Relaxed structures: Pm-3m HfIr3(111) on P-31m BaSb2O6(11-20)

2 cells of HfIr3(111) on 1 of BaSb2O6(11-20), with [10-1] along [0001]; the film is strained by +3.7% and −4.3% in the plane and +0.4% along its normal. The learned potential PET-MAD placed the film on the substrate, for up to three pairs of terminations. DFT then relaxed up to 6 Å on each side of the interface, with the rest of the substrate held and the rest of the film rigid, and the same atoms of each slab alone.

The interface (7 Ba, 12 Hf, 36 Ir, 42 O and 14 Sb atoms), relaxed in r2SCAN+rVV10:
111
Lattice="5.7583 0 0 0 9.2031 0 0 0 44.8" pbc="T T F"
O 3.975 1.765 6.888
O 3.968 7.436 6.884
O 4.524 4.601 7.704
Ba 5.619 9.2 7.913
Sb 3.295 3.063 8.014
Sb 3.294 6.137 8.013
O 2.006 4.6 8.085
O 1.864 1.932 8.952
O 1.864 7.271 8.951
O 4.148 2.797 9.761
O 4.148 6.406 9.758
O 3.994 0 10.007
Ba 0.183 4.601 10.432
Sb 2.878 1.539 10.643
Sb 2.878 7.663 10.642
O 1.72 -0.001 11.18
O 1.754 2.828 11.666
O 1.754 6.376 11.666
O 4 1.768 12.286
O 4 7.435 12.286
O 4 4.602 12.692
Ba 0 0 13.307
Sb 2.879 3.068 13.307
Sb 2.879 6.135 13.307
O 1.758 4.602 13.922
O 1.758 1.768 14.328
O 1.758 7.435 14.328
O 4 2.833 14.943
O 4 6.37 14.943
O 4 0 15.349
Sb 2.879 1.534 15.964
Ba 0 4.602 15.964
Sb 2.879 7.669 15.964
O 1.758 0 16.578
O 1.758 2.833 16.985
O 1.758 6.37 16.985
O 4 1.768 17.599
O 4 7.435 17.599
O 4 4.602 18.006
Ba 0 0 18.62
Sb 2.879 3.068 18.62
Sb 2.879 6.135 18.62
O 1.758 4.602 19.235
O 1.848 1.728 19.709
O 1.824 7.489 19.679
O 4.085 2.879 20.206
O 4.021 6.299 20.253
O 4.161 9.172 20.725
Sb 3.051 1.597 21.292
Sb 2.962 7.6 21.3
Ba 5.708 4.577 21.734
O 2.105 0.035 22.059
O 1.89 2.791 22.413
O 1.677 6.543 22.402
O 4.269 2.06 22.79
O 4.068 7.093 22.863
Ba 5.63 9.073 23.121
Sb 2.978 2.968 24.131
O 4.344 4.443 24.235
Sb 2.638 6.426 24.234
O 1.693 4.64 24.386
O 1.173 7.703 24.849
O 0.206 0.9 25.343
Hf 4.686 4.596 26.295
Hf 1.74 9.154 26.429
Ir 3.112 2.319 26.616
Ir 4.583 0.047 26.667
Ir 0.309 2.342 26.714
Ir 1.718 4.602 26.668
Ir 0.3 6.919 26.692
Ir 3.312 6.886 26.694
Ir 3.235 3.932 28.82
Ir 0.353 8.525 28.849
Ir 3.175 8.505 28.843
Ir 1.767 1.606 28.865
Hf 4.63 1.614 28.902
Ir 0.294 3.933 28.856
Hf 1.764 6.2 28.896
Ir 4.679 6.193 28.872
Ir 0.315 0.887 31.141
Ir 3.184 0.892 31.137
Hf 1.76 3.205 31.111
Ir 4.642 3.197 31.136
Ir 1.746 7.799 31.142
Hf 4.624 7.797 31.129
Ir 0.304 5.501 31.158
Ir 3.203 5.497 31.156
Hf 1.752 0.18 33.415
Ir 4.631 0.182 33.415
Ir 0.312 2.482 33.416
Ir 3.192 2.48 33.416
Ir 1.752 4.784 33.415
Hf 4.631 4.782 33.415
Ir 0.312 7.082 33.416
Ir 3.192 7.084 33.416
Ir 1.754 1.758 35.688
Hf 4.63 1.765 35.688
Ir 0.322 4.058 35.685
Ir 3.185 4.06 35.685
Hf 1.751 6.367 35.688
Ir 4.634 6.359 35.688
Ir 0.306 8.662 35.685
Ir 3.201 8.66 35.685
Ir 0.307 1.074 37.903
Ir 3.205 1.076 37.904
Hf 1.755 3.368 37.889
Ir 4.635 3.362 37.904
Ir 0.326 5.678 37.904
Ir 3.186 5.676 37.903
Ir 1.756 7.964 37.904
Hf 4.634 7.97 37.889

The strained slab of Pm-3m HfIr3(111) alone (12 Hf and 36 Ir atoms), relaxed in r2SCAN+rVV10:
48
Lattice="5.7583 0 0 0 9.2031 0 0 0 25.6" pbc="T T F"
Hf 1.777 0.043 7.125
Hf 4.657 4.645 7.125
Ir 4.656 0.016 7.217
Ir 0.3 2.324 7.178
Ir 3.252 2.325 7.178
Ir 1.777 4.617 7.217
Ir 0.373 6.926 7.178
Ir 3.179 6.925 7.178
Ir 1.776 1.625 9.367
Hf 4.656 1.614 9.412
Ir 0.302 3.931 9.381
Ir 3.252 3.931 9.381
Hf 1.777 6.215 9.412
Ir 4.656 6.226 9.367
Ir 0.372 8.533 9.381
Ir 3.181 8.533 9.381
Ir 0.349 0.907 11.662
Ir 3.205 0.906 11.661
Hf 1.777 3.215 11.658
Ir 4.656 3.206 11.657
Ir 0.326 5.508 11.661
Ir 3.228 5.508 11.662
Ir 1.777 7.808 11.657
Hf 4.656 7.816 11.658
Hf 1.777 0.186 13.937
Ir 4.656 0.188 13.937
Ir 0.337 2.488 13.937
Ir 3.216 2.486 13.937
Ir 1.777 4.789 13.937
Hf 4.656 4.788 13.937
Ir 0.337 7.088 13.937
Ir 3.216 7.09 13.937
Ir 1.779 1.764 16.21
Hf 4.654 1.771 16.209
Ir 0.346 4.064 16.206
Ir 3.209 4.066 16.207
Hf 1.775 6.372 16.209
Ir 4.658 6.365 16.21
Ir 0.33 8.668 16.207
Ir 3.225 8.666 16.206
Ir 0.331 1.08 18.425
Ir 3.229 1.082 18.425
Hf 1.779 3.374 18.411
Ir 4.659 3.368 18.425
Ir 0.35 5.684 18.425
Ir 3.21 5.681 18.425
Ir 1.78 7.97 18.425
Hf 4.659 7.976 18.411
